Relaxed structures from a DFT study of randomly placed interstitial B atoms in Mo (Im-3m); 12.0 per 100 lattice sites

They can include metastable forms, forms that only their symmetry keeps from distorting, and reference structures, such as a clean host or a free molecule. Many lattices were held, and may come from another functional. Learned potentials proposed many of the starting structures, and made any amorphous part.

A periodic cell (24 B and 200 Mo atoms), relaxed in PBEsol with the lattice free:
224
Lattice="-3.2403 -6.3095 -12.7763 3.2447 -12.6396 6.3973 -14.5473 -1.5747 4.7812" pbc="T T T"
Mo -4.966 -7.933 -11.234
Mo -3.444 -9.554 -9.653
Mo -3.347 -6.699 -9.667
Mo -6.514 -9.452 -9.639
Mo -6.479 -6.318 -9.576
Mo -1.626 -14.145 -8.002
Mo -4.884 -11.036 -8
Mo -1.798 -11.029 -8.014
B -9.687 -9.54 -8
Mo -14.493 -7.875 -8.005
Mo -8.126 -7.914 -7.984
Mo -4.993 -7.941 -8.022
Mo -1.712 -7.873 -8.027
Mo -7.986 -10.951 -7.94
Mo -11.229 -7.967 -7.944
Mo -3.278 -6.242 -6.846
Mo -3.235 -12.598 -6.494
Mo -16.265 -9.444 -6.511
Mo -3.311 -9.435 -6.461
Mo -3.303 -15.766 -6.381
Mo -9.222 -12.662 -6.371
B -11.314 -12.582 -6.427
Mo -13.388 -12.476 -6.371
Mo -13.007 -9.445 -6.406
Mo -6.45 -9.449 -6.379
Mo -12.857 -6.363 -6.427
Mo -9.659 -6.373 -6.364
Mo -6.47 -6.33 -6.407
Mo -0.049 -18.924 -6.296
Mo -6.386 -15.867 -6.325
Mo -0.397 -15.74 -6.323
Mo -6.262 -12.574 -6.328
Mo -9.614 -9.46 -5.971
Mo -1.694 -14.156 -4.856
Mo -15.118 -10.973 -4.869
Mo -1.649 -10.965 -4.899
Mo -14.671 -7.885 -4.898
Mo -4.826 -7.894 -4.865
Mo -7.905 -17.401 -4.818
Mo -14.624 -14.196 -4.828
Mo -11.377 -14.18 -4.848
Mo -7.816 -14.175 -4.79
Mo -4.781 -14.236 -4.816
Mo -11.018 -11.224 -4.758
Mo -4.794 -11.002 -4.843
B -13.05 -10.936 -4.844
Mo -11.295 -7.933 -4.765
Mo -1.74 -7.85 -4.826
B -3.296 -6.281 -4.846
Mo -4.879 -4.767 -4.762
Mo -1.72 -4.749 -4.805
Mo -4.788 -17.369 -4.741
Mo -1.647 -17.371 -4.705
Mo -7.871 -11.026 -4.723
Mo -8.042 -7.917 -4.745
Mo -8.009 -4.863 -4.747
Mo -9.476 -15.716 -3.657
Mo -12.994 -6.282 -3.656
Mo -3.157 -12.583 -3.567
Mo -13.374 -12.542 -3.388
Mo -13.07 -9.402 -3.309
Mo -16.177 -6.21 -3.306
Mo -9.166 -19.001 -3.229
Mo -6.307 -19 -3.197
B -0.007 -17.314 -3.198
Mo -13.029 -15.752 -3.169
Mo -6.328 -15.833 -3.191
Mo -3.203 -15.767 -3.186
Mo 0.003 -15.296 -3.198
B -11.303 -12.716 -3.204
Mo -6.206 -12.68 -3.188
Mo -0.066 -12.551 -3.208
Mo -6.359 -9.544 -3.218
Mo -3.22 -9.505 -3.219
Mo -0.12 -9.519 -3.226
Mo -9.704 -6.389 -3.165
B -6.47 -4.756 -3.182
B -11.204 -19.031 -3.129
Mo -9.222 -12.589 -3.084
Mo -6.462 -6.758 -3.126
Mo -3.223 -3.144 -3.148
Mo -9.627 -9.492 -3.027
Mo -3.337 -6.463 -2.833
Mo -11.177 -14.295 -1.753
Mo -11.663 -11.006 -1.786
Mo -14.694 -14.219 -1.682
Mo -14.774 -10.944 -1.684
Mo -14.629 -7.8 -1.654
Mo -10.833 -17.418 -1.619
Mo -7.903 -17.363 -1.559
Mo -4.779 -17.411 -1.562
B -12.879 -17.309 -1.573
Mo -1.628 -17.293 -1.648
B -9.467 -15.734 -1.623
Mo -7.876 -14.265 -1.56
Mo -4.736 -14.266 -1.572
Mo -4.66 -11.116 -1.589
Mo -11.428 -7.868 -1.623
B -12.992 -6.314 -1.647
Mo -11.377 -4.789 -1.585
Mo -8.108 -4.768 -1.625
Mo -14.548 -4.722 -1.563
Mo -4.915 -4.724 -1.593
B -1.695 -3.129 -1.57
Mo -1.653 -1.13 -1.559
Mo -1.609 -14.192 -1.471
B -3.173 -12.685 -1.538
Mo -1.58 -11.151 -1.545
B -9.617 -11.078 -1.509
Mo -7.549 -11.082 -1.55
Mo -1.626 -8.075 -1.535
Mo -4.823 -7.998 -1.517
Mo -8.114 -7.912 -1.526
Mo -1.668 -5.141 -1.537
Mo -13.133 -12.615 -0.544
Mo -13.152 -9.452 -0.154
Mo -12.908 -15.737 -0.101
Mo -6.467 -3.131 -0.117
Mo -12.985 -18.873 0.009
Mo -6.417 -15.9 -0.003
Mo -3.162 -15.835 0.024
Mo 0.048 -15.782 0.011
Mo -9.456 -12.617 0.028
Mo -9.702 -9.522 0.028
Mo -3.189 -9.517 -0.038
Mo -6.427 -9.362 -0.033
Mo -0.042 -6.389 0.044
Mo -9.799 -6.332 -0.018
Mo -6.47 -6.261 -0.029
Mo -9.725 -3.156 -0.015
Mo -3.257 -3.165 -0.035
Mo -0.108 -3.151 -0.022
Mo -6.267 -12.753 0.065
Mo 0.027 -12.659 0.107
Mo 0.022 -9.496 0.082
Mo -3.298 -6.354 0.082
Mo -9.604 -15.755 0.4
Mo -13.111 -6.269 0.379
Mo -3.169 -12.691 0.481
Mo -11.449 -14.02 1.137
B -13.112 -12.646 1.509
Mo -11.775 -11.007 1.465
Mo -7.637 -11.033 1.547
Mo -4.857 -10.688 1.488
B -9.804 -7.901 1.495
Mo -8.144 -4.762 1.53
Mo -4.819 -4.734 1.509
Mo -8.057 -1.626 1.502
Mo -7.937 -17.417 1.612
Mo -11.377 -17.269 1.557
Mo -4.875 -14.697 1.627
B -9.707 -11.104 1.582
Mo -11.848 -8.062 1.583
Mo -14.738 -8.003 1.595
B 0.058 -7.898 1.585
Mo -4.831 -7.809 1.563
Mo -1.689 -4.787 1.58
Mo -11.403 -4.629 1.575
Mo -4.84 -1.55 1.561
Mo -7.958 -14.249 1.659
Mo -1.475 -14.228 1.664
Mo 1.604 -14.243 1.7
Mo -1.546 -11.035 1.667
Mo -1.964 -8.007 1.714
Mo -7.767 -7.773 1.673
Mo -14.66 -4.677 1.683
B -4.857 -12.687 1.803
Mo -6.437 -3.193 2.752
Mo -10.159 -6.332 3.027
Mo -9.711 -12.697 3.133
Mo -9.795 -9.472 3.065
Mo 0.403 -9.389 3.134
Mo -0.003 -6.347 3.135
B -11.269 -14.25 3.159
Mo 0.011 -12.564 3.203
B -8.105 -6.186 3.196
Mo -3.139 -6.234 3.223
Mo -9.721 -3.155 3.166
Mo -12.989 -3.09 3.192
Mo -6.514 -15.879 3.278
Mo -9.704 -15.776 3.258
Mo -12.88 -15.742 3.306
Mo -3.118 -15.397 3.264
Mo -6.399 -12.73 3.268
Mo -3.273 -12.588 3.305
Mo -13.036 -9.561 3.258
Mo -3.624 -9.572 3.302
B -1.61 -9.512 3.27
Mo -6.475 -9.354 3.28
Mo -13.121 -6.28 3.262
Mo -6.045 -6.312 3.323
Mo -12.861 -12.733 3.54
Mo -8.095 -11.056 4.363
Mo -11.433 -7.871 4.69
Mo -11.462 -4.653 4.712
Mo -8.072 -14.251 4.848
Mo -4.887 -14.247 4.843
Mo -11.218 -11.098 4.758
Mo -1.586 -11.015 4.839
Mo -1.506 -7.909 4.786
Mo -8.444 -7.714 4.767
Mo -8.116 -4.69 4.792
Mo -1.548 -14.12 4.86
Mo -4.884 -11.109 4.889
Mo 1.563 -10.982 4.864
B -6.405 -7.873 4.865
Mo -4.357 -7.884 4.901
Mo -11.237 -14.269 5.206
Mo -12.448 -9.487 6.315
Mo -6.432 -9.483 6.34
Mo -13.095 -6.358 6.324
Mo -3.211 -12.659 6.394
Mo -9.593 -12.595 6.43
Mo -6.451 -12.627 6.408
B -7.996 -11.029 6.373
Mo -9.595 -9.487 6.355
Mo -9.661 -15.802 6.473
Mo -12.819 -12.64 6.48
Mo -0.041 -12.584 6.463
Mo -8.04 -14.187 8.032
Mo -11.21 -11.046 8
Mo -11.262 -14.162 8.068
Mo -8.063 -10.994 8.378
Mo -10.009 -12.573 9.728

A periodic cell (24 B and 200 Mo atoms), relaxed in PBEsol with the lattice free:
224
Lattice="-0.0037 -6.3395 -12.7961 -12.7448 -6.4088 3.2299 -6.3723 12.813 -6.4664" pbc="T T T"
Mo -7.687 4.689 -17.123
Mo -12.592 0.178 -16.073
B -11.138 1.839 -16.099
Mo -12.614 3.34 -16.143
Mo -6.294 0.025 -15.99
B -17.633 0.113 -15.977
Mo -15.553 0.128 -15.992
Mo -3.182 0.052 -16.019
Mo -9.473 0.518 -16.047
Mo -6.319 6.619 -15.976
Mo -9.514 3.309 -15.888
Mo -6.26 3.202 -15.78
Mo -8.007 -1.517 -14.471
Mo -14.212 -1.373 -14.498
Mo -11.097 -1.387 -14.513
Mo -17.536 1.714 -14.472
Mo -4.866 -1.561 -14.428
Mo -17.524 -1.332 -14.37
Mo -4.733 1.63 -14.431
Mo -14.254 1.77 -14.413
Mo -11.1 4.885 -14.381
Mo -7.919 1.654 -14.316
Mo -7.874 4.907 -14.24
Mo -11.117 1.757 -14.046
Mo -9.539 -3.079 -12.95
Mo -3.329 -3.117 -12.891
Mo -3.25 0.117 -12.873
Mo -15.908 0.191 -12.869
Mo -15.825 3.286 -12.863
Mo -6.21 6.861 -12.907
Mo -6.428 -3.197 -12.842
Mo -15.914 -2.988 -12.847
Mo -12.728 -3.017 -12.817
Mo -6.361 -0.062 -12.834
Mo -9.502 0.072 -12.82
Mo -12.693 0.189 -12.842
Mo -12.727 3.351 -12.781
B -6.237 4.841 -12.766
Mo -9.578 6.427 -12.822
Mo -0.576 -6.266 -12.7
Mo -6.309 2.814 -12.72
Mo -9.467 3.28 -12.726
Mo -7.998 8.132 -11.69
Mo -14.297 -1.375 -11.621
Mo -4.227 -7.946 -11.409
B -2.549 -6.435 -11.397
Mo -11.17 -1.449 -11.394
Mo -4.712 -4.786 -11.257
Mo -14.334 -4.735 -11.255
Mo -11.232 -4.74 -11.329
Mo -7.932 -4.746 -11.311
Mo -7.959 -1.553 -11.313
Mo -17.427 1.746 -11.3
Mo -11.248 -8.001 -11.18
B -6.292 -7.876 -11.22
Mo -8.369 -7.773 -11.23
Mo -1.677 -4.475 -11.17
Mo -4.891 -1.597 -11.249
Mo -2.066 -1.48 -11.238
Mo -17.497 -1.43 -11.207
Mo -7.98 1.572 -11.154
Mo -14.3 1.712 -11.193
Mo -11.133 4.839 -11.192
Mo -7.834 4.788 -11.232
Mo -4.726 4.829 -11.191
Mo -14.481 -7.906 -11.129
Mo -4.742 1.559 -11.146
Mo -11.145 1.69 -11.137
Mo -14.467 4.814 -10.936
Mo -9.594 -3.169 -10.122
Mo -15.809 -3.057 -9.953
Mo -9.664 -6.18 -9.758
Mo -6.211 -6.315 -9.701
Mo -12.827 -3.179 -9.696
Mo -6.403 -3.206 -9.681
Mo -6.384 -0.068 -9.66
Mo -9.613 -0.021 -9.721
B -11.116 6.395 -9.668
Mo -9.112 6.5 -9.686
Mo -6.227 6.534 -9.657
B -7.815 8.167 -9.674
Mo -6.283 9.63 -9.671
Mo -9.491 -9.642 -9.637
Mo -12.815 -9.463 -9.554
Mo -12.817 -6.343 -9.598
Mo -3.303 -3.16 -9.587
B -14.291 -1.516 -9.592
Mo -15.855 0.072 -9.597
Mo -12.764 0.057 -9.639
Mo -12.714 3.195 -9.578
Mo -9.519 3.238 -9.616
Mo -13.125 6.418 -9.603
Mo -3.269 0.041 -9.527
Mo -15.918 3.175 -9.535
Mo -6.382 3.196 -9.548
Mo -3.145 -6.339 -9.326
Mo -3.253 3.144 -9.118
Mo -7.842 -7.895 -8.536
Mo -11.126 -1.703 -8.392
Mo -11.139 8.022 -8.186
Mo -10.769 -8.001 -8.132
Mo -11.208 -4.763 -8.066
Mo -7.96 -4.728 -8.124
Mo -1.609 -4.675 -8.103
B -9.604 -3.276 -8.076
Mo -8.047 -1.745 -8.08
Mo -1.715 -1.617 -8.111
B -8.008 3.131 -8.067
Mo -11.111 4.836 -8.065
B -12.787 -7.906 -8.01
Mo -4.808 -4.751 -7.984
Mo -4.888 -1.648 -8.042
Mo -8.064 1.103 -8.045
Mo -4.906 1.48 -7.954
Mo -17.406 1.645 -7.962
Mo -14.309 1.578 -7.967
Mo -11.16 1.585 -8.024
Mo -4.809 4.858 -7.965
Mo -7.836 5.149 -7.986
Mo -14.384 -4.766 -7.938
B -15.99 -3.228 -7.924
Mo -17.511 4.738 -7.874
Mo -14.305 4.703 -7.904
Mo -7.651 7.983 -7.665
Mo -14.441 -1.698 -7.586
Mo -9.412 -6.372 -6.758
B -10.978 9.688 -6.742
B -7.898 -7.936 -6.51
Mo -3.288 -3.159 -6.477
Mo -9.562 3.152 -6.506
Mo -6.486 3.155 -6.501
Mo -12.739 6.358 -6.491
Mo -12.715 -9.46 -6.425
Mo -12.775 -6.395 -6.435
Mo -6.369 -6.357 -6.43
Mo -6.444 -3.246 -6.423
B -11.29 -1.625 -6.354
Mo -6.475 -0.177 -6.448
Mo -3.247 -0.06 -6.408
Mo -3.292 3.029 -6.38
Mo -15.874 3.21 -6.367
Mo -12.706 3.18 -6.445
Mo -9.486 6.377 -6.424
Mo -6.224 9.821 -6.414
Mo -12.773 -3.233 -6.286
Mo -9.676 -0.095 -6.342
Mo -12.75 0.007 -6.343
Mo -15.911 0.065 -6.284
Mo -15.861 6.385 -6.277
Mo -6.202 6.379 -6.317
Mo -9.015 9.365 -6.275
B -8.586 11.454 -6.227
Mo -9.719 -3.104 -6.043
Mo -11.14 8.015 -5.339
Mo -11.058 -8.013 -4.865
Mo -4.873 -1.683 -4.858
Mo -1.679 -1.67 -4.855
Mo -8.081 1.5 -4.931
Mo -11.235 1.603 -4.865
Mo -14.251 4.817 -4.853
Mo -11.092 4.859 -4.89
Mo -11.146 -4.907 -4.762
Mo -8.02 -4.809 -4.804
Mo -4.821 -4.839 -4.795
Mo -8.001 -1.647 -4.783
Mo -5.295 1.446 -4.844
B -3.272 1.519 -4.839
Mo -17.448 1.707 -4.762
Mo -14.346 1.687 -4.807
Mo -4.897 4.389 -4.828
Mo -7.989 4.797 -4.818
Mo -14.241 7.961 -4.832
Mo -4.71 8.499 -4.834
B -9.582 -6.383 -4.712
Mo -14.274 -4.906 -4.7
Mo -14.394 -1.493 -4.669
Mo -17.484 4.895 -4.749
B -4.713 6.439 -4.732
Mo -7.685 7.985 -4.675
Mo -11.179 -1.498 -4.313
Mo -12.669 -9.561 -3.255
Mo -3.169 -3.223 -3.273
Mo -3.267 -0.048 -3.341
Mo -9.564 2.832 -3.347
Mo -15.866 3.378 -3.273
Mo -12.701 3.357 -3.324
B -9.553 4.85 -3.276
Mo -12.748 -6.925 -3.232
B -12.586 -4.915 -3.2
Mo -6.413 -3.234 -3.218
Mo -6.506 -0.1 -3.207
Mo -3.373 3.075 -3.235
Mo -6.543 3.151 -3.209
Mo -9.531 -3.281 -3.071
Mo -12.868 -2.897 -3.146
Mo -9.581 -0.012 -3.119
Mo -15.928 0.093 -3.11
Mo -12.861 0.18 -3.136
Mo -9.656 -6.488 -2.671
Mo -4.864 -1.61 -1.762
Mo -1.631 -1.639 -1.838
Mo -5.014 1.664 -1.779
Mo -8.015 -1.578 -1.657
B -11.26 -0.015 -1.652
Mo -1.686 1.637 -1.672
Mo -13.998 -4.986 -1.587
Mo -7.943 -4.838 -1.568
Mo -14.58 -1.97 -1.573
Mo -8.036 1.58 -1.619
Mo -11.242 2.026 -1.632
Mo -14.335 2.107 -1.635
B -14.368 0.062 -1.546
Mo -11.198 -4.872 -1.448
Mo -11.155 -2.023 -1.422
Mo -3.444 0.275 -0.522
Mo -9.666 0.049 -0.115
Mo -6.603 -3.048 0.044
Mo -12.801 -0.017 -0.032
Mo -6.398 -0.006 -0.027
Mo -12.759 -6.472 0.116
Mo -9.207 -3.311 0.061
Mo -13.195 -3.18 0.135
B -11.19 -3.38 0.223
Mo -11.214 -4.857 1.718

A periodic cell (24 B and 200 Mo atoms), relaxed in PBEsol with the lattice free:
224
Lattice="-0.0344 12.5598 6.4584 0.0126 6.2823 -12.9218 -16.108 0.0283 0.0299" pbc="T T T"
Mo -7.922 7.712 -11.724
Mo -4.802 7.789 -11.406
Mo -1.625 7.833 -11.373
Mo -14.599 7.865 -11.36
Mo -11.169 7.639 -10.885
Mo -0.156 9.459 -9.917
Mo -12.951 12.144 -9.857
Mo -6.385 6.242 -9.757
B -11.216 9.404 -9.752
Mo -9.165 9.352 -9.839
Mo -6.261 9.431 -9.849
Mo -16.059 6.354 -9.737
Mo -13.265 9.29 -9.69
Mo -3.227 9.363 -9.717
Mo -3.292 6.234 -9.648
B -7.735 7.81 -9.625
Mo -9.403 6.298 -9.517
Mo -12.893 6.386 -9.545
Mo -11.318 14.091 -8.591
Mo -14.763 11.033 -8.47
Mo -11.071 11.088 -8.531
Mo -7.945 11.094 -8.476
Mo -14.541 14.163 -8.215
Mo -8.052 14.168 -8.19
B -3.261 7.811 -8.103
Mo -1.239 7.817 -8.115
Mo -1.614 11.006 -8.149
Mo -1.595 14.125 -8.092
Mo -5.307 4.717 -7.992
B -3.234 4.742 -8.041
Mo -1.152 4.764 -8.023
Mo -14.888 7.943 -7.952
Mo -10.85 8.003 -8.03
Mo -4.835 11.009 -8.038
Mo -14.422 4.83 -7.937
Mo -11.213 4.853 -7.888
B -12.87 7.956 -7.931
Mo -5.27 7.962 -7.944
Mo -8.116 4.768 -7.847
Mo -4.813 14.061 -7.65
Mo -8.134 7.859 -7.585
Mo -9.684 15.608 -6.688
Mo -9.839 12.598 -6.561
Mo -3.175 3.194 -6.48
Mo -3.229 6.25 -6.478
Mo -2.851 9.337 -6.536
B -14.458 11.041 -6.452
B -11.414 11.039 -6.491
Mo -12.912 12.573 -6.536
B -11.389 14.185 -6.535
Mo -6.594 15.597 -6.504
Mo -12.887 3.195 -6.393
Mo -12.876 6.377 -6.378
Mo -12.925 9.503 -6.354
B -4.878 9.53 -6.434
B -8.295 11.176 -6.437
Mo -16.065 12.541 -6.431
Mo -3.105 12.484 -6.432
Mo -6.597 12.58 -6.382
Mo -3.132 15.712 -6.386
Mo -3.239 18.779 -6.448
Mo -15.975 3.143 -6.329
Mo -9.716 3.177 -6.312
Mo -16.006 6.325 -6.264
Mo -6.538 6.335 -6.261
Mo -16.066 9.55 -6.25
Mo -12.931 15.737 -6.345
Mo -9.728 6.315 -6.235
Mo -9.81 9.589 -6.211
Mo -6.904 9.58 -6.218
Mo -16.065 15.53 -6.113
Mo -5.221 4.674 -4.851
B -3.207 4.711 -4.878
Mo -4.834 7.956 -4.863
Mo -8.103 17.231 -4.909
Mo -5.32 17.151 -4.874
Mo -14.705 17.366 -4.855
B -12.638 17.555 -4.922
Mo -11.338 4.71 -4.788
Mo -1.188 4.704 -4.803
Mo -1.544 7.831 -4.79
Mo -4.802 11.026 -4.817
Mo -1.595 11.001 -4.796
Mo -14.423 14.09 -4.803
B -6.572 14.107 -4.813
Mo -4.504 14.068 -4.797
Mo -1.534 14.087 -4.763
Mo -8.611 14.217 -4.77
B -3.31 17.269 -4.798
Mo -1.3 17.313 -4.817
Mo -14.41 4.726 -4.725
Mo -8.158 4.769 -4.711
Mo -14.505 7.863 -4.719
Mo -11.338 7.896 -4.748
Mo -10.634 17.167 -4.727
Mo -8.12 7.866 -4.596
Mo -11.233 14.151 -4.475
Mo -14.526 10.948 -4.408
Mo -11.283 11.007 -4.4
Mo -8.196 11.05 -4.355
Mo -3.207 3.137 -3.293
Mo -3.144 6.251 -3.301
Mo -3.197 9.444 -3.267
Mo -6.456 3.098 -3.203
Mo -12.892 3.191 -3.177
Mo -9.65 3.184 -3.237
Mo -12.994 6.263 -3.169
Mo -6.05 6.355 -3.153
Mo -0.059 9.372 -3.16
Mo -0.019 12.509 -3.204
Mo -6.526 12.593 -3.179
B -12.846 14.259 -3.218
Mo -6.634 15.64 -3.207
Mo -16.063 15.753 -3.169
Mo -0.017 3.128 -3.123
Mo -16.084 6.317 -3.123
Mo -10.106 6.267 -3.121
B -8.074 6.288 -3.106
Mo -12.938 9.288 -3.103
Mo -9.736 9.356 -3.065
Mo -6.417 9.465 -3.149
Mo -3.178 12.592 -3.142
Mo -3.215 15.777 -3.128
Mo -12.832 16.263 -3.149
Mo -12.89 12.231 -2.977
Mo -9.717 12.572 -2.952
Mo -9.654 15.772 -2.86
Mo -11.244 1.586 -2.002
Mo -14.475 14.22 -1.943
Mo -4.787 1.533 -1.676
Mo -7.992 1.574 -1.734
Mo -8.043 4.679 -1.655
Mo -4.74 7.946 -1.688
Mo -1.637 1.534 -1.623
Mo -14.528 4.712 -1.596
Mo -11.35 4.658 -1.581
Mo -4.76 4.684 -1.636
Mo -1.603 4.687 -1.64
Mo -14.555 7.834 -1.551
Mo -1.633 7.848 -1.647
Mo -8.038 7.866 -1.558
Mo -4.84 11.046 -1.634
Mo -1.629 11.014 -1.607
Mo -5.26 14.156 -1.572
B -3.228 14.182 -1.588
Mo -1.203 14.167 -1.559
Mo -14.577 1.589 -1.535
Mo -11.379 7.834 -1.516
Mo -14.584 10.949 -1.456
Mo -11.285 10.915 -1.491
Mo -8.072 11.008 -1.464
Mo -8.208 14.148 -1.481
Mo -11.369 14.189 -1.522
Mo -9.709 3.085 -0.122
Mo -6.294 3.056 -0.139
Mo -0.063 3.125 -0.058
Mo -3.204 6.246 -0.102
Mo -6.395 6.263 -0.079
Mo -0.067 6.262 -0.062
Mo -0.077 9.423 -0.114
Mo -6.408 9.516 -0.068
Mo -3.203 9.501 -0.082
Mo -12.958 0.125 -0.018
B -11.288 1.555 0.031
Mo -12.897 3.094 0.021
Mo -3.205 3.084 -0.046
Mo -12.925 6.219 -0.012
Mo -9.66 6.254 -0.004
Mo -12.992 9.393 0.012
Mo -9.68 9.424 -0.023
Mo -3.246 12.653 0.015
Mo -16.093 12.586 0.08
Mo -12.96 12.624 0.056
Mo -9.667 12.609 0.057
Mo -6.485 12.563 0.052
B -14.481 14.143 0.063
Mo -6.612 15.663 0.085
Mo -4.801 7.896 1.191
Mo -11.302 11.023 1.267
Mo -7.895 4.317 1.362
Mo -14.627 4.687 1.449
Mo -11.235 4.595 1.487
Mo -4.776 4.701 1.523
Mo -1.682 4.707 1.519
B -7.972 6.325 1.452
Mo -14.571 7.827 1.535
Mo -11.347 7.841 1.534
Mo -1.698 7.824 1.495
Mo -8.016 8.328 1.573
Mo -4.832 11.022 1.601
Mo -1.703 11.032 1.561
Mo -14.573 11.067 1.6
Mo -8.024 11.115 1.632
Mo -4.89 14.127 1.621
Mo -11.311 14.155 1.552
Mo -8.093 14.181 1.633
Mo -1.624 14.134 1.666
Mo -14.566 14.162 2.069
Mo -0.103 9.417 2.74
Mo -9.514 6.376 3.031
B -13.054 7.881 3.04
Mo -6.387 6.335 3.054
Mo -0.157 6.306 3.08
Mo -3.275 6.275 3.189
B -4.807 7.869 3.244
Mo -3.246 9.41 3.213
Mo -9.7 9.555 3.179
Mo -12.951 9.88 3.219
Mo -0.113 12.508 3.241
Mo -12.92 12.614 3.234
Mo -9.613 12.59 3.167
Mo -6.416 12.552 3.194
Mo -3.26 12.556 3.222
Mo -6.362 9.449 3.253
B -11.213 11.174 3.279
B -0.038 9.393 4.759
Mo -4.829 10.935 4.844
Mo -1.63 10.945 4.843
Mo -8.03 11.018 4.795
Mo -14.632 11 4.881
Mo -11.389 11.013 5.281
Mo -6.415 12.496 6.292
Mo -9.647 12.595 6.344
Mo -0.059 12.593 6.368
